Relaxed point defects in Ga5SbAs4 (Cmc21)

Each is one defect in a periodic cell, named by the atoms that it adds and removes. Nearby atoms may have rearranged, and its site needn't be the most stable one. Unless it was free, the lattice is the bulk crystal's, which may come from another functional.

One interstitial Sb atom (As32Ga40Sb9, charge -1), loosely relaxed in r2SCAN:
81
Lattice="-8.1188 0 6.6906 -8.1188 0 -6.6906 2.0297 -17.5953 0" pbc="T T T"
As -8.137 -4.579 -4.159
As -6.138 -15.426 -4.068
As -8.083 -11.92 -4.065
Sb -10.092 -8.161 -4.135
Sb -5.926 -8.135 -4.141
As -10.193 -1.224 -4.087
As -6.132 -1.127 -4.087
As -4.181 -12.084 -3.991
Ga -7.988 -9.541 -3.434
Ga -10.206 -5.624 -3.36
Ga -8.15 -16.533 -3.217
Ga -4.071 -16.448 -3.216
Ga -6.167 -13.174 -3.164
Ga -10.106 -13.004 -3.176
Ga -4.1 -9.73 -3.199
Ga -6.16 -5.696 -3.196
Ga -8.134 -2.296 -3.245
Ga -4.115 -2.228 -3.245
As -10.219 -5.545 -0.933
Sb -12.187 -9.465 -0.788
Sb -8.166 -9.467 -0.849
As -14.251 -5.717 -0.777
As -2.092 -5.683 -0.752
As -8.128 -2.272 -0.753
As -4.087 -2.282 -0.762
As -8.124 -16.461 -0.729
As -0.004 -16.463 -0.728
As -12.17 -16.44 -0.727
As -4.054 -16.442 -0.73
As -6.102 -13.061 -0.696
As -10.139 -13.011 -0.684
As -2.016 -13.032 -0.727
Sb -4.12 -9.472 -0.667
Sb -0.028 -9.477 -0.703
As -6.171 -5.731 -0.733
As -12.222 -2.266 -0.746
Ga -10.203 -7.874 -0.25
Ga -14.207 -8.055 -0.037
Ga -6.19 -8.07 0.03
Ga -2.072 -8.034 -0.043
Ga -6.086 -15.353 0.146
Ga -14.215 -15.344 0.138
Ga -10.141 -15.325 0.133
Ga -2.023 -15.325 0.133
Ga -12.239 -4.568 0.088
Ga -8.188 -4.578 0.138
Ga -4.141 -4.586 0.079
Ga -0.025 -4.578 0.061
Ga -10.166 -1.168 0.105
Ga -6.099 -1.15 0.102
Ga -2.056 -1.174 0.117
Ga -14.229 -1.135 0.123
Ga -4.05 -11.974 0.172
Ga 0.016 -11.963 0.168
Ga -12.177 -11.924 0.237
Ga -8.108 -11.91 0.222
Sb -10.12 -9.818 2.133
Sb -9.272 -7.234 2.083
As -4.162 -4.608 2.526
As -6.018 -15.483 2.627
As -10.149 -15.365 2.62
As -1.995 -15.313 2.629
As -4.013 -11.949 2.632
Sb -6.155 -8.243 2.617
As -12.32 -4.491 2.581
As -8.149 -4.411 2.629
As -10.179 -1.158 2.595
As -6.038 -1.152 2.591
As -7.922 -12.226 2.674
Ga -4.03 -9.579 3.301
Ga -8.122 -16.474 3.471
Ga -3.971 -16.497 3.48
Ga -5.922 -13.235 3.514
Ga -10.131 -13.067 3.478
Ga -7.964 -9.935 3.482
Ga -6.182 -5.705 3.453
Ga -10.303 -5.451 3.506
Ga -4.089 -2.352 3.454
Ga -8.095 -2.151 3.467
As -8.132 -2.253 5.946
As -6.059 -13.056 5.983

One interstitial Sb atom (As32Ga40Sb9, charge -3), loosely relaxed in r2SCAN:
81
Lattice="-8.1188 0 6.6906 -8.1188 0 -6.6906 2.0297 -17.5953 0" pbc="T T T"
Sb -6.115 -8.167 -4.216
As -8.08 -11.928 -4.101
As -4.034 -11.875 -4.112
As -8.208 -4.685 -4.071
As -6.055 -15.37 -4.045
As -6.137 -1.273 -4.043
As -10.092 -1.171 -4.049
Ga -8.235 -9.513 -3.544
Ga -6.031 -13.02 -3.278
Ga -4.122 -9.567 -3.308
Ga -4.1 -16.579 -3.159
Ga -8.043 -16.5 -3.167
Ga -10.016 -13.198 -3.227
Ga -10.24 -5.835 -3.203
Ga -6.138 -5.726 -3.218
Ga -8.154 -2.4 -3.192
Ga -4.079 -2.319 -3.199
Sb -12.255 -9.525 -0.943
Sb -8.132 -9.321 -0.95
As -10.107 -13.059 -0.776
As -6.072 -13.055 -0.82
Sb -0.058 -9.482 -0.841
As -6.125 -5.706 -0.755
As -2.075 -5.74 -0.757
As -12.147 -16.491 -0.673
As -8.129 -16.474 -0.68
As -4.11 -16.48 -0.67
As -0.002 -16.472 -0.715
Sb -4.154 -9.489 -0.709
As -14.265 -5.668 -0.743
As -10.215 -5.741 -0.737
As -12.197 -2.317 -0.707
As -8.154 -2.306 -0.704
As -4.075 -2.289 -0.704
As -2.08 -13.064 -0.644
Ga -14.231 -8.076 -0.134
Ga -10.243 -8.113 -0.101
Ga -8.061 -11.761 -0.028
Ga -2.088 -8.08 -0.029
Ga -0.015 -11.959 0.13
Ga -12.121 -11.934 0.113
Ga -6.145 -8.016 0.132
Ga -12.227 -4.619 0.147
Ga -8.163 -4.617 0.115
Ga -4.099 -4.601 0.12
Ga -0.063 -4.618 0.144
Ga -10.182 -1.169 0.143
Ga -2.037 -1.168 0.148
Ga -14.199 -15.389 0.17
Ga -2.046 -15.383 0.151
Ga -10.133 -15.315 0.207
Ga -6.147 -15.302 0.223
Ga -14.228 -1.191 0.163
Ga -6.116 -1.183 0.169
Ga -4.136 -11.986 0.251
As -6.624 -10.617 2.001
Sb -8.059 -12.924 2.338
Sb -2.308 -8.289 2.53
Sb -10.208 -8.181 2.509
As -1.946 -15.484 2.628
As -12.228 -4.6 2.617
As -8.266 -4.481 2.601
As -4.011 -4.516 2.603
As -10.226 -1.132 2.617
As -5.959 -15.639 2.68
As -10.241 -15.409 2.705
As -3.913 -12.235 2.672
Sb -5.953 -7.607 2.67
As -6.065 -1.296 2.655
Ga -4.452 -9.864 3.147
Ga -7.949 -9.128 3.274
Ga -3.94 -16.627 3.53
Ga -8.144 -16.461 3.486
Ga -10.214 -5.737 3.466
Ga -6.167 -5.268 3.522
Ga -3.981 -2.287 3.493
Ga -8.216 -2.23 3.483
Ga -5.867 -13.355 3.619
Ga -10.282 -13.065 3.608
As -6.054 -13.087 6.05
As -8.146 -2.303 5.978

One interstitial Sb atom (As32Ga40Sb9, charge +2, atomic moments summing to 0.6 μB), relaxed in r2SCAN:
81
Lattice="-8.1188 0 6.6906 -8.1188 0 -6.6906 2.0297 -17.5953 0" pbc="T T T"
As -6.098 -15.391 -4.095
As -8.128 -11.935 -4.09
As -4.117 -11.934 -4.072
Sb -10.146 -8.136 -4.126
Sb -6.108 -8.15 -4.105
As -8.119 -4.58 -4.087
As -10.158 -1.188 -4.089
As -6.096 -1.172 -4.092
Ga -8.142 -9.595 -3.427
Ga -4.1 -9.547 -3.326
Ga -8.13 -16.491 -3.23
Ga -4.058 -16.48 -3.227
Ga -6.14 -13.111 -3.233
Ga -10.148 -13.048 -3.24
Ga -6.111 -5.684 -3.184
Ga -10.154 -5.649 -3.229
Ga -8.12 -2.277 -3.226
Ga -4.073 -2.27 -3.222
As -5.977 -13.151 -0.77
Sb -12.233 -9.43 -0.817
Sb -8.04 -9.445 -0.826
As -10.16 -5.569 -0.773
As -12.173 -16.455 -0.745
As -8.124 -16.465 -0.746
As -4.029 -16.487 -0.743
As -0.017 -16.488 -0.744
As -10.148 -13.034 -0.743
As -2.028 -13.049 -0.738
Sb -4.055 -9.483 -0.746
Sb 0.008 -9.481 -0.746
As -14.22 -5.693 -0.733
As -6.099 -5.699 -0.733
As -2.031 -5.714 -0.723
As -12.19 -2.273 -0.742
As -8.111 -2.261 -0.739
As -4.058 -2.309 -0.737
Ga -10.121 -7.877 -0.118
Ga -2.024 -8.055 -0.026
Ga -14.242 -8.005 0.016
Ga -6.045 -8.01 0.016
Ga -14.227 -15.42 0.121
Ga -10.145 -15.358 0.133
Ga -6.067 -15.436 0.122
Ga -2.023 -15.354 0.126
Ga -12.358 -12.035 0.096
Ga -7.926 -12.045 0.081
Ga -4.031 -11.958 0.148
Ga -0.025 -11.957 0.147
Ga -12.217 -4.553 0.128
Ga -4.071 -4.598 0.124
Ga -0.004 -4.574 0.126
Ga -8.103 -4.548 0.123
Ga -14.211 -1.163 0.113
Ga -10.156 -1.173 0.118
Ga -6.07 -1.179 0.119
Ga -2.04 -1.183 0.119
Sb -10.14 -10.5 1.113
As -10.149 -15.36 2.612
As -6.084 -15.39 2.593
As -2.027 -15.35 2.612
As -8.088 -11.93 2.612
As -4.054 -11.929 2.602
Sb -6.074 -8.151 2.59
Sb -10.143 -8.042 2.625
As -12.221 -4.573 2.603
As -8.095 -4.572 2.599
As -4.074 -4.59 2.6
As -10.157 -1.184 2.602
As -6.085 -1.177 2.603
Ga -4.033 -9.589 3.271
Ga -6.044 -13.105 3.444
Ga -8.078 -9.548 3.368
Ga -8.12 -16.486 3.465
Ga -4.045 -16.48 3.46
Ga -10.157 -13.076 3.477
Ga -6.084 -5.681 3.507
Ga -10.156 -5.482 3.533
Ga -8.117 -2.268 3.467
Ga -4.063 -2.29 3.462
As -6.193 -13.133 5.909
As -8.123 -2.28 5.951

One interstitial Sb atom (As32Ga40Sb9, charge -2, atomic moments summing to 0.5 μB), loosely relaxed in r2SCAN:
81
Lattice="-8.1188 0 6.6906 -8.1188 0 -6.6906 2.0297 -17.5953 0" pbc="T T T"
Sb -6.166 -8.16 -4.173
As -6.051 -15.368 -4.057
As -8.073 -11.929 -4.109
As -4.038 -11.881 -4.108
As -8.199 -4.684 -4.077
As -6.132 -1.262 -4.054
As -10.087 -1.164 -4.062
Ga -8.258 -9.536 -3.479
Ga -10.031 -13.18 -3.269
Ga -6.032 -13.028 -3.279
Ga -4.157 -9.568 -3.321
Ga -4.086 -16.57 -3.186
Ga -8.046 -16.492 -3.179
Ga -10.226 -5.838 -3.208
Ga -6.126 -5.706 -3.217
Ga -8.15 -2.395 -3.201
Ga -12.085 -2.278 -3.198
Ga -4.073 -2.301 -3.208
Sb -12.284 -9.517 -0.871
Sb -8.157 -9.398 -0.878
As -10.133 -13.084 -0.807
As -6.049 -13.076 -0.812
Sb -0.078 -9.469 -0.822
As -6.111 -5.702 -0.759
As -12.145 -16.502 -0.691
As -8.111 -16.466 -0.689
As -4.067 -16.498 -0.699
As 0.015 -16.474 -0.728
Sb -4.159 -9.483 -0.729
As -14.245 -5.674 -0.728
As -10.192 -5.744 -0.741
As -2.066 -5.749 -0.742
As -12.178 -2.312 -0.71
As -8.138 -2.314 -0.712
As -4.064 -2.294 -0.717
As -2.073 -13.065 -0.637
Ga -8.081 -11.884 -0.051
Ga -14.267 -8.067 -0.08
Ga -10.245 -8.106 -0.094
Ga -2.106 -8.085 0.01
Ga -2.022 -15.39 0.143
Ga 0.003 -11.957 0.113
Ga -12.124 -11.95 0.12
Ga -6.166 -8.014 0.081
Ga -12.201 -4.617 0.146
Ga -8.147 -4.623 0.121
Ga -4.082 -4.601 0.119
Ga -0.052 -4.618 0.14
Ga -10.157 -1.17 0.136
Ga -2.031 -1.171 0.135
Ga -14.188 -15.39 0.157
Ga -10.137 -15.331 0.184
Ga -6.086 -15.339 0.179
Ga -4.117 -11.965 0.232
Ga -14.218 -1.199 0.153
Ga -6.101 -1.196 0.157
As -6.741 -10.584 2.06
Sb -8.061 -12.867 2.385
Sb -10.282 -8.142 2.509
As -1.956 -15.478 2.618
Sb -2.332 -8.315 2.571
Sb -6.036 -7.627 2.637
As -12.217 -4.584 2.617
As -8.231 -4.516 2.609
As -3.989 -4.511 2.602
As -6.055 -1.306 2.643
As -10.198 -1.144 2.614
As -5.943 -15.606 2.652
As -10.223 -15.397 2.684
As -3.916 -12.135 2.659
Ga -4.552 -9.81 3.25
Ga -8.057 -9.082 3.31
Ga -3.943 -16.639 3.513
Ga -8.121 -16.458 3.472
Ga -10.214 -5.715 3.484
Ga -6.11 -5.282 3.538
Ga -8.194 -2.256 3.481
Ga -5.816 -13.346 3.591
Ga -10.299 -13.074 3.621
As -6.047 -13.091 6.023
As -8.138 -2.308 5.973

One interstitial Ga atom (As32Ga41Sb8, charge +1), relaxed in r2SCAN:
81
Lattice="-8.1188 0 6.6906 -8.1188 0 -6.6906 2.0297 -17.5953 0" pbc="T T T"
As -6.091 -15.334 -4.111
As -8.118 -11.901 -4.101
As -4.073 -11.891 -4.102
Sb -10.15 -8.13 -4.139
Sb -6.103 -8.129 -4.127
As -8.122 -4.571 -4.104
As -10.15 -1.162 -4.105
As -6.09 -1.154 -4.104
Ga -8.131 -9.56 -3.414
Ga -8.121 -16.455 -3.253
Ga -4.058 -16.451 -3.25
Ga -10.147 -13.026 -3.256
Ga -6.102 -13.041 -3.254
Ga -4.089 -9.524 -3.346
Ga -10.152 -5.654 -3.23
Ga -6.1 -5.661 -3.208
Ga -8.118 -2.27 -3.245
Ga -4.063 -2.265 -3.246
As -4.042 -16.463 -0.761
As -0.011 -16.467 -0.762
As -12.175 -16.449 -0.762
As -8.121 -16.449 -0.765
As -6.018 -13.085 -0.778
As -10.149 -13.031 -0.772
As -2.026 -13.022 -0.752
Sb -4.063 -9.453 -0.765
Sb 0.006 -9.455 -0.768
Sb -12.208 -9.433 -0.809
Sb -8.083 -9.436 -0.818
As -14.212 -5.688 -0.752
As -6.097 -5.695 -0.752
As -10.151 -5.633 -0.771
As -12.184 -2.272 -0.758
As -8.117 -2.265 -0.756
As -4.062 -2.294 -0.755
As -2.031 -5.701 -0.742
Ga -10.145 -7.952 -0.07
Ga -14.22 -8.013 -0.019
Ga -6.076 -8.016 -0.013
Ga -2.027 -8.04 -0.037
Ga -14.22 -15.374 0.095
Ga -6.076 -15.38 0.098
Ga -10.148 -15.336 0.102
Ga -2.026 -15.331 0.098
Ga -12.278 -11.982 0.076
Ga -8.012 -11.987 0.066
Ga -4.042 -11.926 0.133
Ga -0.012 -11.928 0.133
Ga -12.194 -4.563 0.106
Ga -8.113 -4.56 0.108
Ga -4.067 -4.589 0.106
Ga -0.002 -4.574 0.11
Ga -14.21 -1.157 0.096
Ga -10.153 -1.157 0.096
Ga -6.081 -1.164 0.098
Ga -2.038 -1.17 0.099
Ga -10.141 -10.529 1.133
As -10.147 -15.328 2.591
As -6.087 -15.337 2.582
As -2.028 -15.328 2.585
As -8.1 -11.896 2.582
As -4.055 -11.894 2.589
Sb -10.149 -8.08 2.597
Sb -6.085 -8.13 2.568
As -12.198 -4.564 2.586
As -8.111 -4.561 2.587
As -4.066 -4.574 2.585
As -10.151 -1.159 2.583
As -6.084 -1.154 2.586
Ga -4.051 -9.553 3.286
Ga -8.095 -9.533 3.343
Ga -8.118 -16.456 3.441
Ga -4.053 -16.451 3.44
Ga -6.067 -13.04 3.435
Ga -8.115 -2.26 3.446
Ga -4.06 -2.273 3.442
Ga -10.143 -13.036 3.459
Ga -6.089 -5.658 3.484
Ga -10.152 -5.576 3.497
As -6.153 -13.079 5.91
As -8.122 -2.276 5.935

As in place of one Ga atom (As33Ga39Sb8, charge +1, atomic moments summing to 0.5 μB), relaxed in r2SCAN:
80
Lattice="-8.1188 0 6.6906 -8.1188 0 -6.6906 2.0297 -17.5953 0" pbc="T T T"
As -6.086 -15.325 -4.087
As -8.116 -11.894 -4.089
As -4.059 -11.893 -4.091
Sb -10.129 -8.148 -4.119
Sb -6.091 -8.128 -4.092
As -8.125 -4.573 -4.109
As -10.153 -1.155 -4.092
As -6.093 -1.157 -4.095
Ga -8.101 -9.566 -3.363
Ga -4.077 -9.567 -3.364
Ga -4.058 -16.451 -3.235
Ga -8.115 -16.449 -3.232
Ga -10.131 -13.032 -3.227
Ga -6.085 -13.022 -3.244
Ga -10.141 -5.669 -3.208
Ga -6.094 -5.631 -3.215
Ga -8.122 -2.27 -3.242
Ga -4.059 -2.267 -3.245
As -6.09 -13.04 -0.755
Sb -3.987 -9.553 -0.763
Sb -8.184 -9.545 -0.76
Sb -12.176 -9.435 -0.802
Sb -0.001 -9.437 -0.804
As -14.21 -5.715 -0.782
As -6.092 -5.513 -0.764
As -8.134 -2.245 -0.751
As -4.05 -2.242 -0.752
As -12.179 -16.444 -0.749
As -8.125 -16.431 -0.745
As -4.053 -16.441 -0.745
As 0.017 -16.436 -0.75
As -10.164 -13.032 -0.747
As -2.019 -13.034 -0.743
As -10.146 -5.686 -0.75
As -2.039 -5.685 -0.75
As -12.183 -2.271 -0.745
As -6.082 -8.076 -0.095
Ga -14.208 -8.033 -0.011
Ga -10.155 -8.008 -0.013
Ga -2.025 -8.009 -0.016
Ga -14.2 -15.321 0.113
Ga -10.158 -15.329 0.116
Ga -6.086 -15.339 0.111
Ga -2.017 -15.338 0.114
Ga -12.174 -11.905 0.135
Ga -0.002 -11.911 0.135
Ga -12.19 -4.578 0.093
Ga 0.007 -4.582 0.095
Ga -8.16 -4.524 0.129
Ga -4.024 -4.52 0.128
Ga -14.213 -1.151 0.106
Ga -10.16 -1.134 0.111
Ga -6.093 -1.148 0.106
Ga -2.018 -1.134 0.112
Ga -8.121 -12.019 0.174
Ga -4.059 -12.019 0.177
As -10.152 -15.326 2.604
As -6.088 -15.321 2.604
As -2.022 -15.329 2.602
As -8.122 -11.929 2.619
As -4.054 -11.926 2.621
Sb -6.091 -8.198 2.564
Sb -10.168 -8.147 2.575
As -12.181 -4.572 2.582
As -8.136 -4.576 2.598
As -4.047 -4.57 2.598
As -10.148 -1.153 2.598
As -6.094 -1.155 2.596
Ga -8.154 -9.589 3.285
Ga -4.024 -9.585 3.287
Ga -6.089 -5.665 3.431
Ga -8.117 -16.445 3.454
Ga -4.056 -16.446 3.451
Ga -10.162 -13.029 3.466
Ga -6.086 -13.03 3.485
Ga -10.161 -5.667 3.483
Ga -8.12 -2.269 3.459
Ga -4.064 -2.264 3.458
As -8.121 -2.274 5.946
As -6.087 -13.011 5.961

Sb in place of one Ga atom (As32Ga39Sb9, charge +2), relaxed in r2SCAN:
80
Lattice="-8.1188 0 6.6906 -8.1188 0 -6.6906 2.0297 -17.5953 0" pbc="T T T"
As -6.089 -15.326 -4.088
As -8.116 -11.91 -4.096
As -4.054 -11.911 -4.101
Sb -6.094 -8.154 -4.118
Sb -10.147 -8.129 -4.125
As -8.125 -4.572 -4.102
As -10.148 -1.156 -4.091
As -6.093 -1.152 -4.094
Ga -8.123 -9.574 -3.429
Ga -4.063 -9.575 -3.435
Ga -6.089 -5.666 -3.273
Ga -8.116 -16.448 -3.233
Ga -4.058 -16.445 -3.237
Ga -10.133 -13.036 -3.233
Ga -6.083 -13.025 -3.246
Ga -10.142 -5.657 -3.209
Ga -8.117 -2.267 -3.239
Ga -4.065 -2.262 -3.24
As -12.178 -16.433 -0.75
As -10.152 -13.036 -0.755
As -6.085 -13.024 -0.761
As -2.018 -13.032 -0.753
Sb -12.189 -9.461 -0.783
Sb -8.317 -9.54 -0.822
Sb -3.863 -9.54 -0.825
Sb 0.007 -9.459 -0.787
As -10.164 -5.668 -0.757
As -2.02 -5.666 -0.754
As -6.094 -5.573 -0.785
As -8.115 -16.441 -0.747
As -4.056 -16.435 -0.748
As 0.003 -16.443 -0.747
As -14.211 -5.7 -0.743
As -12.185 -2.261 -0.744
As -8.115 -2.263 -0.749
As -4.067 -2.261 -0.746
Sb -6.087 -8.093 -0.043
Ga -14.211 -8.032 -0.03
Ga -10.218 -7.966 -0.005
Ga -1.965 -7.966 -0.006
Ga -14.207 -15.331 0.114
Ga -10.147 -15.34 0.115
Ga -6.087 -15.333 0.114
Ga -2.024 -15.337 0.115
Ga -12.175 -11.948 0.133
Ga 0.003 -11.941 0.138
Ga -12.193 -4.555 0.106
Ga 0.01 -4.555 0.108
Ga -8.176 -4.542 0.141
Ga -4.012 -4.542 0.14
Ga -14.212 -1.135 0.108
Ga -10.152 -1.147 0.114
Ga -6.093 -1.136 0.115
Ga -2.026 -1.148 0.114
Ga -8.117 -12.015 0.168
Ga -4.054 -12.01 0.169
As -10.149 -15.33 2.601
As -6.09 -15.323 2.603
As -2.025 -15.329 2.601
As -8.117 -11.925 2.611
As -4.055 -11.923 2.612
Sb -10.155 -8.129 2.568
As -12.176 -4.567 2.588
As -8.133 -4.57 2.606
As -4.053 -4.567 2.606
As -10.153 -1.155 2.599
As -6.092 -1.152 2.601
Sb -6.09 -8.171 2.731
Ga -8.175 -9.602 3.302
Ga -4.005 -9.601 3.307
Ga -8.119 -16.446 3.457
Ga -4.057 -16.441 3.453
Ga -10.154 -13.037 3.457
Ga -6.086 -13.033 3.475
Ga -10.159 -5.656 3.485
Ga -6.092 -5.611 3.489
Ga -8.121 -2.255 3.459
Ga -4.06 -2.253 3.459
As -6.089 -13.025 5.947
As -8.115 -2.262 5.945

Sb in place of one Ga atom (As32Ga39Sb9, charge +1, atomic moments summing to 0.5 μB), relaxed in r2SCAN:
80
Lattice="-8.1188 0 6.6906 -8.1188 0 -6.6906 2.0297 -17.5953 0" pbc="T T T"
As -6.086 -15.329 -4.081
As -8.118 -11.91 -4.1
As -4.06 -11.908 -4.103
Sb -10.143 -8.144 -4.127
As -8.139 -4.56 -4.126
As -6.095 -1.16 -4.093
As -10.155 -1.146 -4.096
Sb -6.089 -8.125 -4.021
Ga -8.132 -9.585 -3.386
Ga -4.045 -9.585 -3.386
Ga -4.057 -16.455 -3.232
Ga -8.12 -16.444 -3.229
Ga -10.132 -13.036 -3.223
Ga -6.086 -13.024 -3.24
Ga -10.137 -5.669 -3.211
Ga -6.095 -5.576 -3.235
Ga -8.131 -2.265 -3.243
Ga -4.055 -2.262 -3.245
As 0.029 -16.436 -0.751
Sb -3.844 -9.651 -0.796
Sb -8.301 -9.624 -0.792
Sb -12.199 -9.43 -0.782
Sb 0.041 -9.436 -0.782
As -14.214 -5.722 -0.763
As -10.146 -5.686 -0.755
As -2.051 -5.692 -0.754
As -6.101 -5.335 -0.797
As -12.182 -2.267 -0.75
As -8.155 -2.218 -0.752
As -4.033 -2.22 -0.75
As -12.186 -16.457 -0.748
As -8.132 -16.417 -0.744
As -4.055 -16.446 -0.744
As -10.173 -13.053 -0.743
As -2.012 -13.07 -0.738
As -6.092 -13.038 -0.747
Sb -6.061 -8.051 -0.23
Ga -10.176 -8.007 -0.014
Ga -1.988 -8.014 -0.018
Ga -2.008 -15.365 0.117
Ga -14.196 -15.322 0.121
Ga -10.175 -15.342 0.119
Ga -6.086 -15.339 0.112
Ga -12.174 -11.912 0.129
Ga -0.005 -11.925 0.13
Ga -14.198 -8.026 0.055
Ga -12.191 -4.573 0.085
Ga -0.005 -4.58 0.083
Ga -8.196 -4.484 0.142
Ga -4.004 -4.488 0.141
Ga -14.213 -1.162 0.107
Ga -6.094 -1.151 0.102
Ga -10.173 -1.111 0.11
Ga -2.004 -1.124 0.11
Ga -8.136 -12.051 0.197
Ga -4.044 -12.065 0.198
As -10.152 -15.332 2.605
As -6.084 -15.32 2.604
As -2.028 -15.332 2.604
As -8.125 -11.928 2.639
As -4.055 -11.923 2.635
Sb -6.088 -8.184 2.573
Sb -10.152 -8.143 2.567
As -12.168 -4.559 2.569
As -8.136 -4.574 2.607
As -4.05 -4.571 2.607
As -6.095 -1.161 2.592
As -10.148 -1.146 2.595
Ga -8.139 -9.58 3.299
Ga -4.036 -9.576 3.301
Ga -6.091 -5.675 3.445
Ga -4.057 -16.454 3.452
Ga -8.113 -16.443 3.454
Ga -10.168 -13.037 3.473
Ga -6.086 -13.033 3.492
Ga -10.165 -5.669 3.481
Ga -8.123 -2.266 3.457
Ga -4.063 -2.261 3.455
As -8.12 -2.275 5.94
As -6.085 -13.017 5.961

Ga in place of one As atom (As31Ga41Sb8, charge -1, atomic moments summing to 0.6 μB), loosely relaxed in r2SCAN:
80
Lattice="-8.1188 0 6.6906 -8.1188 0 -6.6906 2.0297 -17.5953 0" pbc="T T T"
As -6.107 -15.322 -4.092
As -8.127 -11.903 -4.075
Ga -4.043 -11.876 -4.085
Sb -10.146 -8.173 -4.102
Sb -6.075 -8.124 -4.103
As -8.132 -4.573 -4.081
As -10.159 -1.168 -4.098
As -6.092 -1.151 -4.095
Ga -8.096 -9.569 -3.368
Ga -4.074 -9.606 -3.413
Ga -8.12 -16.453 -3.252
Ga -4.05 -16.424 -3.266
Ga -6.044 -12.975 -3.285
Ga -10.151 -13.001 -3.246
Ga -10.148 -5.698 -3.194
Ga -6.107 -5.674 -3.206
Ga -8.124 -2.27 -3.24
Ga -4.061 -2.278 -3.245
As -8.113 -16.443 -0.758
As -4.054 -16.432 -0.762
As 0 -16.448 -0.759
As -10.154 -13.009 -0.763
As -6.089 -13.007 -0.762
Sb -12.174 -9.474 -0.762
Sb -8.113 -9.446 -0.767
Sb -4.053 -9.418 -0.8
Sb 0.005 -9.449 -0.769
As -12.171 -16.431 -0.75
As -2.017 -13.015 -0.746
As -14.21 -5.712 -0.734
As -10.153 -5.714 -0.725
As -6.093 -5.705 -0.735
As -2.029 -5.701 -0.73
As -12.18 -2.281 -0.745
As -8.117 -2.281 -0.745
As -4.063 -2.281 -0.745
Ga -14.196 -8.051 -0.01
Ga -10.156 -8.057 -0.004
Ga -6.08 -8.044 -0.015
Ga -2.032 -8.042 -0.011
Ga -14.214 -15.317 0.104
Ga -10.133 -15.31 0.114
Ga -6.084 -15.309 0.093
Ga -2.023 -15.311 0.102
Ga -8.118 -11.932 0.142
Ga -4.052 -11.903 0.117
Ga 0 -11.935 0.15
Ga -12.184 -4.584 0.124
Ga -8.121 -4.588 0.123
Ga -4.065 -4.585 0.12
Ga 0 -4.584 0.124
Ga -2.029 -1.151 0.101
Ga -14.208 -1.14 0.102
Ga -10.145 -1.149 0.102
Ga -6.09 -1.138 0.099
Ga -12.206 -11.97 0.175
As -10.118 -15.318 2.604
As -6.087 -15.323 2.589
As -2.026 -15.313 2.594
As -8.11 -11.915 2.607
As -4.057 -11.899 2.589
Sb -6.102 -8.174 2.585
Sb -10.17 -8.132 2.594
As -12.179 -4.586 2.613
As -8.107 -4.578 2.608
As -4.063 -4.602 2.609
As -10.14 -1.177 2.594
As -6.083 -1.149 2.596
Ga -8.149 -9.581 3.316
Ga -4.07 -9.576 3.328
Ga -8.118 -16.463 3.435
Ga -4.054 -16.431 3.446
Ga -10.204 -12.969 3.431
Ga -6.09 -13.008 3.428
Ga -4.062 -2.291 3.448
Ga -10.131 -5.678 3.489
Ga -6.093 -5.703 3.489
Ga -8.106 -2.277 3.451
As -6.098 -13.021 5.908
As -8.114 -2.28 5.946

Ga in place of one Sb atom (As32Ga41Sb7, charge -1, atomic moments summing to 0.6 μB), relaxed in r2SCAN:
80
Lattice="-8.1188 0 6.6906 -8.1188 0 -6.6906 2.0297 -17.5953 0" pbc="T T T"
Ga -6.087 -8.082 -4.153
As -6.085 -15.332 -4.095
As -8.105 -11.892 -4.087
As -4.066 -11.882 -4.092
Sb -10.043 -8.177 -4.122
As -8.083 -4.595 -4.082
As -10.151 -1.158 -4.095
As -6.087 -1.16 -4.096
Ga -7.889 -9.54 -3.413
Ga -4.297 -9.532 -3.407
Ga -4.053 -16.451 -3.245
Ga -8.121 -16.447 -3.243
Ga -10.141 -12.992 -3.228
Ga -6.08 -13.025 -3.248
Ga -6.084 -5.853 -3.239
Ga -10.115 -5.696 -3.216
Ga -8.118 -2.295 -3.249
Ga -4.059 -2.295 -3.246
As -12.175 -16.443 -0.751
As 0 -16.439 -0.753
As -6.083 -13.009 -0.754
Sb -12.225 -9.421 -0.781
Sb -8.11 -9.43 -0.816
Sb -4.062 -9.434 -0.811
Sb 0.038 -9.427 -0.794
As -14.214 -5.712 -0.759
As -6.092 -5.691 -0.758
As -2.028 -5.706 -0.75
As -8.122 -2.288 -0.75
As -8.117 -16.439 -0.749
As -4.057 -16.445 -0.747
As -10.142 -13 -0.744
As -2.025 -13.002 -0.744
As -10.154 -5.704 -0.746
As -12.175 -2.29 -0.745
As -4.058 -2.291 -0.746
Ga -10.163 -8.045 -0.022
Ga -6.086 -8.018 -0.006
Ga -2.019 -8.045 -0.018
Ga -14.206 -15.315 0.098
Ga -10.147 -15.309 0.103
Ga -6.086 -15.31 0.102
Ga -2.028 -15.31 0.103
Ga -12.174 -11.89 0.135
Ga -8.106 -11.89 0.13
Ga -4.058 -11.89 0.131
Ga 0.005 -11.891 0.14
Ga -12.194 -4.602 0.127
Ga -8.118 -4.602 0.118
Ga -4.066 -4.607 0.117
Ga 0.006 -4.598 0.126
Ga -14.208 -1.161 0.099
Ga -10.147 -1.156 0.103
Ga -6.09 -1.166 0.099
Ga -2.033 -1.156 0.102
Ga -14.224 -7.999 0.165
As -10.149 -15.306 2.6
As -6.084 -15.3 2.6
As -2.028 -15.308 2.599
As -8.122 -11.884 2.595
As -4.051 -11.878 2.595
Sb -10.252 -8.178 2.562
Sb -6.088 -8.15 2.57
As -12.207 -4.594 2.61
As -8.132 -4.599 2.597
As -4.044 -4.605 2.598
As -10.152 -1.151 2.597
As -6.09 -1.167 2.596
Ga -8.16 -9.539 3.314
Ga -4.02 -9.537 3.328
Ga -8.115 -16.434 3.444
Ga -4.056 -16.446 3.444
Ga -8.126 -2.29 3.45
Ga -4.054 -2.297 3.449
Ga -10.155 -12.991 3.461
Ga -6.083 -12.982 3.462
Ga -10.172 -5.698 3.47
Ga -6.09 -5.68 3.484
As -6.086 -13.007 5.946
As -8.123 -2.285 5.945
